Relaxed point defects in TiSn4O10 (P-1)

Each is one defect in a periodic cell, named by the atoms that it adds and removes. Nearby atoms may have rearranged, and its site needn't be the most stable one. Unless it was free, the lattice is the bulk crystal's, which may come from another functional.

One interstitial B atom (BO80Sn32Ti8, charge +1), loosely relaxed in r2SCAN:
121
Lattice="9.4578 -5.6792 0.0118 9.4711 5.6783 -0.0092 0.011 2.6029 13.1172" pbc="T T T"
Sn 11.831 -2.849 0.007
Sn 4.715 0.003 0.002
Sn 9.517 0.038 0.018
O 8.004 -4.472 0.799
O 3.306 1.216 0.846
O 8.016 1.175 0.753
O 12.736 1.186 0.796
O 13.297 -1.676 0.864
O 3.798 -1.639 0.888
O 8.535 -1.624 0.85
O 8.538 4.029 0.861
O 6.07 -2.965 1.816
O 10.806 -2.943 1.809
O 5.658 -0.181 1.847
O 15.171 -0.212 1.789
O 6.104 2.659 1.802
O 10.83 2.716 1.806
O 0.907 -0.162 1.861
O 10.372 -0.145 1.946
Ti 9.365 -1.797 2.54
Ti 14.343 -1.749 2.516
Ti 4.725 -1.718 2.598
Sn 7.14 1.032 2.575
Sn 2.328 1.12 2.632
Sn 11.83 1.14 2.641
Sn 16.537 1.081 2.605
Ti 9.479 3.959 2.593
O 13.001 -0.4 3.283
O 8.546 2.331 3.317
O 8.481 -3.333 3.375
O 8.089 -0.576 3.415
O 3.382 -0.463 3.421
O 13.209 2.43 3.416
O 8.091 5.141 3.417
O 3.598 2.581 3.546
O 10.269 -1.938 4.333
O 5.653 -1.837 4.346
O 5.672 3.8 4.331
O 10.415 3.789 4.336
O 6.219 0.975 4.399
O 15.586 0.961 4.438
O 1.417 0.984 4.463
Sn 12.06 -1.312 4.734
O 11.044 0.817 4.742
Sn 9.371 -3.544 5.234
Sn 7.097 -0.691 5.225
Sn 4.824 2.128 5.239
Sn 9.376 2.187 5.165
Sn 14.199 2.232 5.215
Sn 7.105 4.997 5.212
Sn 11.845 5.006 5.204
O 7.996 -2.31 6.076
O 3.818 0.535 6.058
O 8.498 0.565 6.078
O 12.982 0.656 6.134
O 8.063 3.407 6.108
O 12.803 3.431 6.085
O 8.519 6.203 6.08
O 12.917 -2.324 6.19
B 11.526 0.738 6.198
O 11.024 -0.549 6.845
O 10.743 1.819 6.896
O 15.099 2.029 7.047
O 6.087 4.886 7.012
O 10.866 4.864 7.042
O 10.378 -3.531 7.066
O 6.15 -0.794 7.067
O 5.737 2.026 7.074
Sn 7.051 -2.419 7.921
Sn 11.826 -2.351 7.93
Sn 4.748 0.438 7.918
Sn 9.373 0.357 7.929
Sn 14.203 0.427 7.95
Sn 7.069 3.323 7.932
Sn 11.894 3.344 7.942
Sn 9.497 6.128 7.911
O 3.28 1.635 8.672
O 12.773 1.649 8.706
O 17.452 1.598 8.672
O 8.06 1.678 8.697
O 8.536 -1.284 8.767
O 13.245 -1.188 8.793
O 8.534 4.49 8.77
O 13.297 4.5 8.789
O 10.795 3.114 9.646
O 10.832 -2.521 9.709
O 10.402 0.218 9.723
O 15.553 3.136 9.718
O 6.097 3.151 9.73
O 10.424 5.918 9.738
O 15.14 0.229 9.769
O 5.692 0.251 9.755
Ti 9.469 -1.328 10.548
Sn 2.379 1.528 10.508
Sn 7.121 1.536 10.529
Sn 11.812 1.517 10.503
Sn 16.574 1.524 10.514
Ti 4.74 4.374 10.545
Ti 9.448 4.352 10.497
Ti 14.225 4.387 10.532
O 13.246 2.809 11.249
O 8.1 -0.106 11.316
O 12.829 -0.09 11.323
O 3.803 2.808 11.281
O 8.579 2.791 11.28
O 18.02 2.777 11.265
O 8.112 5.57 11.296
O 12.869 5.598 11.315
O 10.42 4.265 12.231
O 10.394 -1.424 12.264
O 6.19 1.429 12.345
O 15.653 1.422 12.334
O 15.115 4.247 12.252
O 5.651 4.269 12.264
O 10.946 7.112 12.331
O 10.943 1.431 12.358
Sn 7.082 -0.24 13.114
Sn 14.161 2.593 13.08
Sn 18.929 2.601 13.118
Sn 7.127 5.445 13.093
Sn 11.852 5.45 13.108

One interstitial B atom (BO80Sn32Ti8, charge +2, atomic moments summing to 0.9 μB), loosely relaxed in r2SCAN:
121
Lattice="9.4578 -5.6792 0.0118 9.4711 5.6783 -0.0092 0.011 2.6029 13.1172" pbc="T T T"
O 7.967 -4.523 0.792
O 3.279 1.205 0.786
O 8.084 1.15 0.817
O 12.76 1.237 0.818
O 8.609 -1.672 0.892
O 3.833 -1.639 0.875
O 8.547 4.018 0.868
O 12.939 -1.538 0.986
O 6.149 -2.926 1.829
O 10.718 -0.329 1.787
O 6.135 2.72 1.757
O 10.829 2.789 1.782
O 11.101 -2.642 1.949
O 15.039 -0.187 1.867
O 0.893 -0.063 1.873
O 5.658 -0.13 1.862
B 11.828 -1.335 1.992
Ti 4.771 -1.699 2.607
Sn 2.431 1.087 2.637
Sn 7.111 1.112 2.623
Sn 16.519 1.074 2.601
Sn 11.841 1.294 2.645
Ti 9.452 3.995 2.617
Ti 9.257 -1.789 2.697
Ti 14.394 -1.829 2.667
O 12.561 -0.785 3.176
O 8.57 -3.375 3.369
O 3.358 -0.567 3.413
O 8.09 -0.525 3.413
O 3.904 2.306 3.377
O 8.566 2.365 3.363
O 13.353 2.35 3.389
O 8.048 5.123 3.39
O 10.389 3.846 4.349
O 5.674 -1.811 4.374
O 10.309 -1.825 4.406
O 10.936 0.998 4.413
O 5.64 3.871 4.386
O 1.5 1.038 4.452
O 6.238 1.035 4.467
O 15.677 1.018 4.452
Sn 11.781 -0.686 5.229
Sn 9.459 2.209 5.225
Sn 14.231 2.224 5.242
Sn 7.133 5.042 5.239
Sn 11.848 5.014 5.22
Sn 9.48 -3.485 5.282
Sn 7.097 -0.646 5.273
Sn 4.728 2.175 5.259
O 13.297 0.49 5.945
O 12.723 -2.309 6.043
O 8.584 0.522 6.033
O 8.017 3.381 6.044
O 12.756 3.372 6.044
O 8.587 6.211 6.043
O 7.997 -2.316 6.061
O 3.834 0.513 6.057
O 10.378 -3.604 7.119
O 6.17 -0.784 7.096
O 10.91 -0.774 7.082
O 15.107 2.048 7.078
O 5.649 2.068 7.09
O 10.39 2.073 7.056
O 6.182 4.896 7.053
O 10.911 4.907 7.055
Sn 7.079 -2.427 7.919
Sn 11.824 -2.405 7.926
Sn 4.734 0.408 7.919
Sn 9.479 0.422 7.902
Sn 14.18 0.384 7.86
Sn 7.105 3.27 7.897
Sn 11.83 3.281 7.89
Sn 9.48 6.089 7.911
O 12.728 1.583 8.63
O 13.296 -1.253 8.749
O 3.272 1.601 8.677
O 8.001 1.587 8.658
O 17.462 1.59 8.683
O 8.542 -1.24 8.757
O 8.566 4.431 8.752
O 13.284 4.438 8.76
O 10.839 -2.524 9.741
O 10.388 0.226 9.746
O 15.119 0.228 9.72
O 6.132 3.134 9.712
O 10.852 3.14 9.7
O 15.566 3.141 9.719
O 10.407 5.912 9.749
O 5.653 0.24 9.764
Ti 9.427 -1.358 10.472
Sn 2.377 1.519 10.507
Sn 7.12 1.491 10.499
Sn 11.848 1.506 10.468
Sn 16.533 1.503 10.512
Ti 4.805 4.327 10.47
Ti 9.5 4.34 10.487
Ti 14.205 4.352 10.502
O 8.557 2.773 11.247
O 8.101 -0.124 11.315
O 12.883 -0.099 11.271
O 3.817 2.797 11.272
O 13.265 2.773 11.281
O 17.99 2.767 11.261
O 8.114 5.572 11.281
O 12.839 5.574 11.299
O 10.32 -1.444 12.293
O 10.92 1.355 12.287
O 5.679 4.244 12.255
O 10.403 4.229 12.258
O 15.112 4.259 12.253
O 10.939 7.115 12.333
O 6.244 1.435 12.353
O 15.606 1.378 12.367
Sn 11.838 -0.359 12.949
Sn 7.107 -0.253 13.111
Sn 4.758 2.59 13.101
Sn 9.494 2.553 13.06
Sn 14.189 2.636 13.117
Sn 7.174 5.397 13.068
Sn 11.851 5.458 13.089
Sn 9.446 8.252 13.1

One interstitial B atom (BO160Sn64Ti16, charge +3), relaxed in r2SCAN:
241
Lattice="9.4778 11.3571 -0.0197 14.19 -5.6795 0.0124 0.0023 8.7547 -13.1382" pbc="T T T"
Sn 18.922 8.81 -13.127
O 8.004 9.913 -12.366
O 3.281 9.957 -12.359
O 7.982 15.58 -12.375
O 12.727 15.604 -12.367
O 17.471 15.596 -12.373
O 12.73 4.246 -12.346
O 3.836 7.105 -12.271
O 8.585 7.084 -12.273
O 12.802 9.908 -12.324
O 17.485 9.981 -12.316
O 8.556 12.766 -12.286
O 13.293 12.778 -12.28
O 18.027 12.766 -12.281
O 8.579 18.444 -12.273
O 13.352 7.088 -12.239
O 17.681 7.214 -12.138
O 6.134 11.482 -11.355
O 15.541 11.514 -11.368
O 15.096 3.009 -11.262
O 6.133 5.819 -11.315
O 10.896 5.824 -11.305
O 15.452 8.418 -11.337
O 5.638 8.613 -11.276
O 10.387 8.601 -11.272
O 19.783 8.561 -11.257
O 10.86 11.504 -11.349
O 20.316 11.475 -11.328
O 10.36 14.286 -11.275
O 15.101 14.284 -11.28
O 19.835 14.264 -11.304
O 10.876 17.205 -11.33
O 15.835 6.112 -11.186
B 16.567 7.416 -11.137
Ti 14.204 1.348 -10.507
Sn 11.799 4.139 -10.528
Sn 7.102 4.175 -10.512
Ti 4.749 6.996 -10.527
Ti 9.47 7.007 -10.526
Sn 2.435 9.832 -10.508
Sn 7.137 9.805 -10.524
Sn 11.803 9.899 -10.519
Sn 21.317 9.87 -10.516
Sn 16.56 10.046 -10.484
Ti 4.968 12.617 -10.47
Ti 9.472 12.699 -10.545
Ti 14.161 12.743 -10.53
Ti 18.954 12.721 -10.548
Sn 11.829 15.55 -10.53
Ti 13.98 6.979 -10.435
O 17.301 7.969 -9.956
O 3.834 5.435 -9.769
O 8.586 5.426 -9.772
O 13.311 5.399 -9.778
O 3.908 11.083 -9.786
O 8.56 11.11 -9.787
O 13.297 11.111 -9.769
O 22.776 11.132 -9.775
O 8.053 13.87 -9.762
O 17.554 13.869 -9.759
O 12.809 2.535 -9.731
O 3.36 8.195 -9.727
O 8.094 8.181 -9.728
O 12.815 8.237 -9.74
O 18.074 11.099 -9.746
O 12.801 13.889 -9.746
O 15.097 1.274 -8.757
O 5.652 6.933 -8.774
O 10.401 6.934 -8.774
O 10.368 12.613 -8.788
O 15.13 12.589 -8.799
O 19.858 12.614 -8.793
O 6.213 4.092 -8.68
O 10.954 4.104 -8.679
O 15.701 4.131 -8.678
O 15.038 6.947 -8.745
O 19.832 6.955 -8.744
O 6.233 9.787 -8.686
O 10.946 9.78 -8.68
O 15.662 9.752 -8.715
O 20.414 9.77 -8.692
O 10.947 15.465 -8.695
Sn 14.202 -0.381 -7.884
Sn 11.842 2.418 -7.903
Sn 4.742 5.277 -7.903
Sn 9.475 5.28 -7.897
Sn 14.216 5.269 -7.856
Sn 2.38 8.09 -7.912
Sn 7.116 8.089 -7.904
Sn 11.816 8.112 -7.872
Sn 16.517 8.08 -7.897
Sn 4.727 10.914 -7.893
Sn 9.461 10.96 -7.91
Sn 14.187 10.976 -7.901
Sn 18.97 10.974 -7.894
Sn 7.161 13.806 -7.904
Sn 11.834 13.783 -7.917
Sn 16.59 13.77 -7.93
O 18.041 9.246 -7.188
O 12.735 0.772 -7.072
O 3.83 3.605 -7.098
O 8.569 3.603 -7.096
O 13.305 3.601 -7.09
O 17.46 6.444 -7.114
O 3.288 6.452 -7.088
O 8.027 6.455 -7.077
O 12.741 6.451 -7.088
O 3.832 9.266 -7.088
O 8.572 9.285 -7.1
O 13.311 9.28 -7.111
O 8.008 12.135 -7.098
O 12.74 12.142 -7.089
O 17.492 12.121 -7.102
O 8.596 14.982 -7.105
O 6.182 2.297 -6.067
O 10.907 2.302 -6.06
O 15.643 2.31 -6.056
O 5.647 5.154 -6.051
O 6.189 7.987 -6.059
O 15.645 7.983 -6.053
O 20.378 7.982 -6.081
O 10.37 10.84 -6.055
O 15.119 10.825 -6.07
O 19.843 10.813 -6.054
O 10.917 13.671 -6.07
O 15.104 -0.512 -6.035
O 15.112 5.149 -6.025
O 10.38 5.154 -6.045
O 19.821 5.154 -6.044
O 10.917 7.991 -6.04
Sn 18.923 9.146 -5.266
Sn 14.205 -2.172 -5.213
Sn 7.097 0.669 -5.232
Sn 11.815 0.672 -5.219
Sn 16.559 0.675 -5.227
Sn 4.741 3.485 -5.245
Sn 9.463 3.492 -5.231
Sn 14.196 3.478 -5.223
Sn 7.097 6.346 -5.226
Sn 11.826 6.347 -5.216
Sn 16.563 6.347 -5.221
Sn 21.274 6.344 -5.232
Sn 4.741 9.156 -5.233
Sn 9.463 9.172 -5.233
Sn 14.199 9.173 -5.233
Sn 11.822 12.033 -5.235
O 12.716 -1.014 -4.458
O 3.273 4.672 -4.472
O 7.99 4.668 -4.452
O 12.728 4.662 -4.458
O 17.458 4.662 -4.465
O 17.461 10.33 -4.5
O 7.987 10.35 -4.475
O 12.727 10.354 -4.472
O 3.834 1.825 -4.372
O 8.563 1.824 -4.371
O 13.287 1.824 -4.364
O 18.019 1.828 -4.359
O 8.555 7.515 -4.365
O 13.295 7.515 -4.376
O 18.033 7.503 -4.394
O 22.747 7.517 -4.383
O 6.133 0.538 -3.405
O 10.85 0.547 -3.401
O 15.584 0.554 -3.407
O 0.916 3.311 -3.371
O 5.658 3.311 -3.385
O 10.384 3.313 -3.374
O 15.109 3.314 -3.369
O 6.106 6.228 -3.404
O 10.851 6.23 -3.398
O 15.59 6.236 -3.407
O 20.321 6.231 -3.408
O 5.645 8.997 -3.374
O 10.373 9.007 -3.373
O 15.116 9.004 -3.383
O 19.841 8.996 -3.397
O 10.856 11.916 -3.408
Ti 4.782 1.718 -2.654
Sn 2.377 4.598 -2.652
Ti 9.441 13.083 -2.678
Sn 11.821 -1.106 -2.627
Ti 9.481 1.739 -2.626
Ti 14.2 1.744 -2.627
Ti 18.927 1.749 -2.618
Sn 7.085 4.596 -2.615
Sn 11.836 4.584 -2.622
Sn 16.562 4.589 -2.633
Ti 9.473 7.423 -2.617
Ti 14.208 7.424 -2.618
Ti 18.945 7.421 -2.626
Sn 16.598 10.244 -2.648
Sn 7.103 10.258 -2.637
Sn 11.841 10.261 -2.635
O 3.813 0.186 -1.853
O 8.568 0.159 -1.867
O 13.283 0.155 -1.879
O 3.402 2.978 -1.863
O 8.543 5.846 -1.858
O 13.295 5.847 -1.874
O 18.026 5.84 -1.889
O 22.752 5.841 -1.876
O 12.811 -2.732 -1.806
O 17.996 0.173 -1.824
O 12.83 2.943 -1.823
O 8.084 2.961 -1.843
O 17.543 2.954 -1.83
O 8.089 8.635 -1.824
O 12.825 8.635 -1.831
O 17.564 8.616 -1.835
O 15.119 1.622 -0.863
O 5.638 1.659 -0.859
O 10.381 1.653 -0.863
O 19.832 1.673 -0.864
O 10.366 7.346 -0.864
O 15.105 7.348 -0.871
O 19.834 7.336 -0.875
O 15.042 -4.04 -0.831
O 6.227 -1.171 -0.783
O 10.967 -1.167 -0.762
O 15.641 -1.237 -0.815
O 6.135 4.475 -0.759
O 10.944 4.499 -0.781
O 15.662 4.515 -0.792
O 20.411 4.515 -0.775
O 10.953 10.196 -0.787
Sn 2.371 2.722 -0.177
Sn 14.202 -0.036 -0.057
Sn 7.141 2.815 -0.052
Sn 11.823 -2.859 -0.007
Sn 4.753 -0.019 -0.014
Sn 9.479 -0.01 -0.006
Sn 11.857 2.822 -0.018
Sn 16.558 2.85 -0.033
Sn 9.475 5.673 -0.015
Sn 14.196 5.687 -0.013
Sn 18.915 5.666 -0.036
Sn 7.114 8.516 -0.018
Sn 11.846 8.52 -0.02
Sn 16.583 8.512 -0.02
Sn 9.455 11.323 -0.028

One interstitial B atom (BO80Sn32Ti8, charge +3), loosely relaxed in HSE06:
121
Lattice="9.4578 -5.6792 0.0118 9.4711 5.6783 -0.0092 0.011 2.6029 13.1172" pbc="T T T"
O 7.965 -4.523 0.799
O 3.274 1.204 0.788
O 8.076 1.151 0.815
O 12.76 1.235 0.821
O 8.617 -1.663 0.911
O 3.841 -1.639 0.881
O 8.552 4.017 0.875
O 12.94 -1.547 0.996
O 6.147 -2.933 1.829
O 10.724 -0.335 1.795
O 6.136 2.727 1.772
O 10.836 2.786 1.784
O 15.03 -0.217 1.867
O 0.89 -0.079 1.873
O 5.658 -0.139 1.866
O 11.1 -2.642 1.954
B 11.831 -1.339 1.996
Ti 4.772 -1.696 2.608
Sn 2.431 1.08 2.633
Sn 7.12 1.105 2.623
Sn 16.518 1.072 2.598
Sn 11.845 1.293 2.648
Ti 9.453 3.991 2.616
Ti 9.251 -1.794 2.703
Ti 14.409 -1.835 2.683
O 12.568 -0.793 3.177
O 8.573 -3.353 3.36
O 3.361 -0.566 3.412
O 8.092 -0.539 3.409
O 3.915 2.315 3.361
O 8.569 2.37 3.358
O 13.354 2.359 3.384
O 8.05 5.126 3.384
O 10.381 3.851 4.338
O 5.669 -1.812 4.361
O 10.307 -1.816 4.396
O 1.501 1.038 4.44
O 10.939 1 4.407
O 15.676 1.012 4.438
O 5.646 3.872 4.359
O 6.233 1.031 4.454
Sn 11.778 -0.676 5.24
Sn 9.459 2.213 5.23
Sn 14.227 2.222 5.246
Sn 11.844 5.015 5.225
Sn 7.148 5.058 5.248
Sn 9.495 -3.473 5.292
Sn 7.089 -0.644 5.281
Sn 4.721 2.168 5.262
O 12.729 -2.301 6.032
O 8.575 0.53 6.03
O 13.294 0.497 5.952
O 8.015 3.392 6.037
O 12.756 3.377 6.04
O 8.594 6.228 6.04
O 8.001 -2.308 6.057
O 3.83 0.516 6.055
O 6.182 4.898 7.048
O 10.386 -3.606 7.12
O 6.167 -0.786 7.098
O 10.905 -0.778 7.083
O 15.107 2.045 7.074
O 5.649 2.067 7.083
O 10.386 2.069 7.056
O 10.91 4.905 7.057
Sn 7.077 -2.426 7.916
Sn 11.828 -2.402 7.924
Sn 4.73 0.412 7.917
Sn 9.475 0.424 7.899
Sn 14.178 0.39 7.864
Sn 7.105 3.272 7.893
Sn 11.828 3.28 7.885
Sn 9.481 6.094 7.911
O 12.727 1.59 8.638
O 3.273 1.608 8.684
O 7.998 1.594 8.664
O 17.46 1.596 8.687
O 13.301 -1.251 8.753
O 8.542 -1.24 8.764
O 8.567 4.435 8.757
O 13.287 4.438 8.764
O 10.841 -2.525 9.744
O 10.378 0.223 9.747
O 15.114 0.222 9.731
O 6.133 3.137 9.716
O 10.853 3.143 9.701
O 15.567 3.141 9.722
O 5.647 0.235 9.768
O 10.399 5.909 9.755
Ti 9.426 -1.36 10.464
Sn 2.378 1.518 10.51
Sn 7.121 1.491 10.5
Sn 11.843 1.504 10.467
Sn 16.535 1.504 10.513
Ti 4.806 4.326 10.467
Ti 9.503 4.339 10.481
Ti 14.202 4.351 10.493
O 8.561 2.774 11.248
O 8.099 -0.127 11.321
O 12.87 -0.106 11.27
O 3.825 2.796 11.273
O 13.268 2.775 11.279
O 17.995 2.772 11.264
O 8.108 5.57 11.284
O 12.836 5.569 11.299
O 10.321 -1.449 12.293
O 10.921 1.352 12.291
O 5.673 4.243 12.259
O 10.397 4.226 12.258
O 15.106 4.255 12.254
O 10.94 7.108 12.333
O 6.244 1.427 12.354
O 15.606 1.381 12.37
Sn 11.835 -0.363 12.947
Sn 7.103 -0.26 13.106
Sn 4.758 2.587 13.096
Sn 9.497 2.554 13.055
Sn 14.181 2.635 13.108
Sn 7.171 5.399 13.063
Sn 11.851 5.453 13.085
Sn 9.45 8.25 13.096

One interstitial B atom (BO80Sn32Ti8, charge +2, atomic moments summing to 0.9 μB), loosely relaxed in HSE06:
121
Lattice="9.4578 -5.6792 0.0118 9.4711 5.6783 -0.0092 0.011 2.6029 13.1172" pbc="T T T"
O 7.992 -4.494 0.797
O 8.096 1.147 0.811
O 3.28 1.217 0.792
O 12.747 1.257 0.814
O 8.62 -1.662 0.902
O 3.838 -1.627 0.874
O 8.564 4.028 0.872
O 12.907 -1.501 0.953
O 6.159 2.684 1.732
O 6.155 -2.906 1.825
O 10.708 -0.318 1.781
O 15.055 -0.131 1.81
O 10.833 2.796 1.787
O 11.1 -2.629 1.943
O 0.905 -0.068 1.872
O 5.66 -0.145 1.865
B 11.82 -1.319 1.976
Ti 14.352 -1.847 2.631
Ti 4.778 -1.695 2.608
Sn 7.118 1.119 2.622
Sn 16.497 1.062 2.583
Sn 11.84 1.298 2.648
Ti 9.448 4.004 2.627
Ti 9.249 -1.803 2.699
Sn 2.447 1.081 2.654
O 12.539 -0.774 3.168
O 8.56 -3.357 3.355
O 3.355 -0.593 3.413
O 8.102 -0.54 3.398
O 3.883 2.256 3.429
O 8.58 2.374 3.362
O 13.356 2.353 3.382
O 8.062 5.131 3.382
O 10.39 3.844 4.345
O 5.671 -1.821 4.361
O 10.299 -1.834 4.395
O 1.47 1.007 4.443
O 10.936 0.993 4.411
O 15.678 1.012 4.438
O 5.654 3.837 4.438
O 6.253 1.008 4.457
Sn 11.777 -0.693 5.233
Sn 9.463 2.211 5.233
Sn 14.229 2.21 5.24
Sn 7.105 5.015 5.23
Sn 11.853 5.013 5.229
Sn 9.475 -3.5 5.284
Sn 7.095 -0.651 5.273
Sn 4.745 2.188 5.264
O 8.581 0.523 6.033
O 13.288 0.492 5.956
O 12.762 3.371 6.043
O 8.563 6.207 6.037
O 7.997 -2.316 6.055
O 12.71 -2.306 6.055
O 3.835 0.518 6.061
O 8.039 3.39 6.061
O 10.367 -3.616 7.119
O 6.172 -0.79 7.097
O 10.896 -0.78 7.082
O 15.1 2.043 7.078
O 5.656 2.058 7.102
O 10.394 2.065 7.061
O 6.192 4.902 7.079
O 10.91 4.9 7.06
Sn 7.073 -2.431 7.914
Sn 11.816 -2.407 7.919
Sn 4.73 0.409 7.914
Sn 9.475 0.421 7.899
Sn 14.176 0.38 7.864
Sn 7.107 3.268 7.896
Sn 11.832 3.277 7.886
Sn 9.464 6.08 7.9
O 12.732 1.589 8.642
O 3.268 1.605 8.683
O 8.005 1.592 8.67
O 17.455 1.593 8.69
O 13.291 -1.254 8.759
O 8.54 -1.244 8.766
O 8.567 4.43 8.766
O 13.289 4.438 8.763
O 10.837 -2.526 9.74
O 10.381 0.222 9.744
O 15.11 0.221 9.735
O 6.132 3.137 9.718
O 10.86 3.145 9.702
O 15.567 3.143 9.721
O 10.393 5.912 9.748
O 5.648 0.239 9.767
Ti 9.426 -1.358 10.466
Sn 2.375 1.518 10.505
Sn 7.12 1.494 10.5
Sn 11.846 1.508 10.468
Sn 16.534 1.504 10.516
Ti 4.803 4.327 10.469
Ti 9.504 4.346 10.488
Ti 14.202 4.354 10.497
O 8.564 2.776 11.244
O 8.103 -0.122 11.318
O 12.867 -0.105 11.269
O 3.82 2.796 11.273
O 13.273 2.782 11.28
O 17.999 2.775 11.264
O 8.111 5.569 11.287
O 12.83 5.571 11.295
O 5.675 4.241 12.245
O 15.113 4.278 12.238
O 10.332 -1.446 12.284
O 10.902 1.35 12.274
O 10.401 4.234 12.251
O 10.936 7.114 12.326
O 6.247 1.438 12.353
O 15.609 1.381 12.356
Sn 11.836 -0.351 12.953
Sn 7.11 -0.246 13.109
Sn 4.759 2.598 13.1
Sn 9.501 2.561 13.055
Sn 14.195 2.66 13.115
Sn 7.172 5.404 13.073
Sn 11.848 5.468 13.09
Sn 9.456 8.261 13.103

One interstitial B atom (BO80Sn32Ti8, charge +1), loosely relaxed in HSE06:
121
Lattice="9.4578 -5.6792 0.0118 9.4711 5.6783 -0.0092 0.011 2.6029 13.1172" pbc="T T T"
Sn 11.83 -2.848 0.007
Sn 4.716 0.004 0.003
Sn 9.511 0.038 0.016
O 7.994 -4.474 0.797
O 3.298 1.212 0.837
O 8.011 1.176 0.756
O 12.74 1.185 0.796
O 13.31 -1.68 0.857
O 3.806 -1.639 0.886
O 8.538 -1.628 0.851
O 8.545 4.028 0.859
O 6.068 -2.961 1.812
O 10.807 -2.941 1.805
O 5.651 -0.182 1.849
O 15.164 -0.213 1.793
O 6.103 2.673 1.796
O 10.839 2.717 1.811
O 0.902 -0.163 1.858
O 10.369 -0.149 1.936
Ti 9.364 -1.795 2.536
Ti 14.342 -1.748 2.511
Ti 4.723 -1.721 2.597
Sn 7.138 1.041 2.58
Sn 2.329 1.117 2.631
Sn 11.833 1.136 2.642
Sn 16.536 1.09 2.608
Ti 9.479 3.962 2.596
O 12.984 -0.422 3.261
O 8.549 2.343 3.305
O 8.486 -3.329 3.363
O 8.088 -0.577 3.402
O 3.374 -0.476 3.41
O 13.226 2.419 3.408
O 8.082 5.142 3.408
O 3.613 2.58 3.53
O 10.273 -1.947 4.312
O 5.648 -1.833 4.338
O 5.662 3.808 4.323
O 10.406 3.807 4.326
O 6.218 0.974 4.396
O 15.584 0.965 4.436
O 1.422 0.983 4.454
Sn 12.05 -1.305 4.735
O 11.049 0.822 4.744
Sn 9.374 -3.545 5.234
Sn 7.101 -0.692 5.227
Sn 4.824 2.13 5.238
Sn 9.379 2.191 5.161
Sn 14.199 2.24 5.223
Sn 7.1 5 5.214
Sn 11.847 5.01 5.208
O 7.994 -2.314 6.071
O 3.826 0.535 6.055
O 8.503 0.567 6.074
O 12.986 0.675 6.148
O 8.05 3.405 6.1
O 12.804 3.439 6.082
O 8.523 6.201 6.074
O 12.897 -2.337 6.175
B 11.529 0.74 6.2
O 11.027 -0.54 6.855
O 10.751 1.821 6.896
O 6.092 4.893 7.025
O 10.373 -3.539 7.073
O 6.157 -0.795 7.073
O 5.726 2.032 7.081
O 15.099 2.029 7.054
O 10.877 4.865 7.051
Sn 7.058 -2.417 7.921
Sn 11.828 -2.356 7.93
Sn 4.748 0.435 7.916
Sn 9.376 0.355 7.927
Sn 7.068 3.321 7.934
Sn 11.898 3.341 7.942
Sn 9.496 6.122 7.909
Sn 14.2 0.429 7.956
O 3.284 1.636 8.684
O 17.453 1.599 8.679
O 8.054 1.672 8.701
O 12.776 1.652 8.722
O 8.542 -1.283 8.78
O 13.251 -1.19 8.799
O 8.54 4.482 8.777
O 13.303 4.494 8.794
O 10.84 -2.517 9.719
O 10.39 0.223 9.741
O 10.807 3.125 9.657
O 15.558 3.138 9.722
O 6.1 3.155 9.74
O 10.413 5.916 9.745
O 5.682 0.247 9.765
O 15.131 0.227 9.781
Sn 2.379 1.521 10.506
Sn 7.117 1.532 10.525
Sn 11.812 1.518 10.506
Sn 16.574 1.524 10.511
Ti 4.738 4.371 10.547
Ti 9.451 4.354 10.497
Ti 14.224 4.383 10.532
Ti 9.473 -1.325 10.55
O 8.554 -2.896 11.273
O 8.097 -0.107 11.32
O 12.825 -0.098 11.324
O 3.813 2.805 11.284
O 8.579 2.795 11.276
O 13.257 2.804 11.253
O 8.112 5.567 11.294
O 12.863 5.586 11.315
O 15.11 4.246 12.249
O 10.408 4.265 12.234
O 10.388 -1.423 12.266
O 6.192 1.431 12.345
O 15.659 1.42 12.333
O 5.648 4.269 12.264
O 10.948 7.106 12.33
O 10.94 1.43 12.358
Sn 7.078 -0.242 13.112
Sn 14.165 2.591 13.078
Sn 18.928 2.601 13.117
Sn 7.134 5.445 13.089
Sn 11.851 5.444 13.107
